Relaxed structures: GaAs0.3125Sb0.6875/AlAs0.4375Sb0.5625 on GaSb(001)

Each layer is strained to the substrate's lattice, and an alloy is one quasirandom cell.

A superlattice of the two layers (Al24As18Ga24Sb30), relaxed in r2SCAN:
96
Lattice="8.6394 0 0 0 8.6394 0 0 0 34.8319" pbc="T T T"
Ga 0.036 4.253 0.658
Ga 0.079 0.045 0.819
Ga 4.292 4.309 0.769
Ga 4.222 0.011 0.927
Sb 6.52 4.318 2.206
As 2.115 0 2.283
Sb 6.507 0.004 2.318
Sb 2.124 4.315 2.251
Ga 2.066 2.071 3.671
Ga 2.124 6.561 3.707
Ga 6.595 2.197 3.767
Ga 6.512 6.448 3.794
As 0.041 2.165 5.129
Sb 4.299 2.165 5.109
As 0.029 6.478 5.119
As 4.29 6.471 5.069
Ga 0.008 8.634 6.427
Ga 0.103 4.332 6.486
Ga 4.211 4.424 6.527
Ga 4.316 8.529 6.466
As 2.151 4.347 7.934
Sb 6.488 8.62 7.949
Sb 6.483 4.343 7.954
Sb 2.155 8.626 7.955
Ga 2.163 2.276 9.353
Ga 2.146 6.377 9.379
Ga 6.471 2.15 9.458
Ga 6.493 6.494 9.492
Sb 0.032 2.172 10.943
Sb 4.283 2.173 10.949
Sb 0.037 6.47 10.945
Sb 4.283 6.47 10.953
Ga 4.189 0.003 12.493
Ga 4.327 4.319 12.481
Ga 8.631 4.337 12.458
Ga 0.128 8.622 12.469
As 2.143 8.624 13.945
Sb 6.494 8.627 13.879
Sb 2.145 4.33 13.958
Sb 6.494 4.336 14.003
Ga 2.075 2.059 15.336
Ga 6.591 2.11 15.423
Ga 2.162 6.572 15.415
Ga 6.472 6.538 15.499
As 0.039 2.112 16.792
Sb 4.305 2.119 16.789
As 0.026 6.528 16.788
As 4.291 6.538 16.828
Al 0.021 4.33 18.031
Al 4.309 4.42 18.15
Al 0.084 8.629 18.169
Al 4.22 8.561 18.292
As 2.113 0.003 19.634
Sb 2.123 4.323 19.625
Sb 6.524 4.318 19.637
Sb 6.513 8.636 19.685
Al 2.12 6.588 21.033
Al 2.072 2.061 21.074
Al 6.595 2.161 21.23
Al 6.508 6.47 21.2
As 0.074 2.143 22.581
Sb 4.274 2.146 22.603
Sb 4.253 6.49 22.624
Sb 0.059 6.486 22.68
Al 0.13 4.178 24.048
Al 0.115 0.133 24.066
Al 4.194 0.008 24.172
Al 4.177 4.307 24.151
As 2.118 0.038 25.549
Sb 6.509 0.039 25.518
As 2.117 4.277 25.546
Sb 6.508 4.279 25.517
Al 2.051 6.475 26.822
Al 2.142 2.161 26.922
Al 6.615 6.491 26.994
Al 6.483 2.145 27.099
As 0.049 2.15 28.325
As 4.26 2.142 28.309
As 0.069 6.492 28.331
Sb 4.28 6.485 28.327
Al 0.033 4.312 29.62
Al 0.117 0.013 29.672
Al 4.294 4.183 29.715
Al 4.188 0.125 29.764
Sb 6.502 0.045 31.125
As 2.122 0.054 31.166
Sb 2.131 4.283 31.224
Sb 6.513 4.269 31.195
Al 2.168 6.611 32.539
Al 6.463 6.513 32.634
Al 2.034 2.045 32.69
Al 6.623 2.115 32.783
Sb 4.297 2.107 34.145
Sb 0.03 6.523 34.091
As 0.041 2.099 34.187
Sb 4.282 6.532 34.155
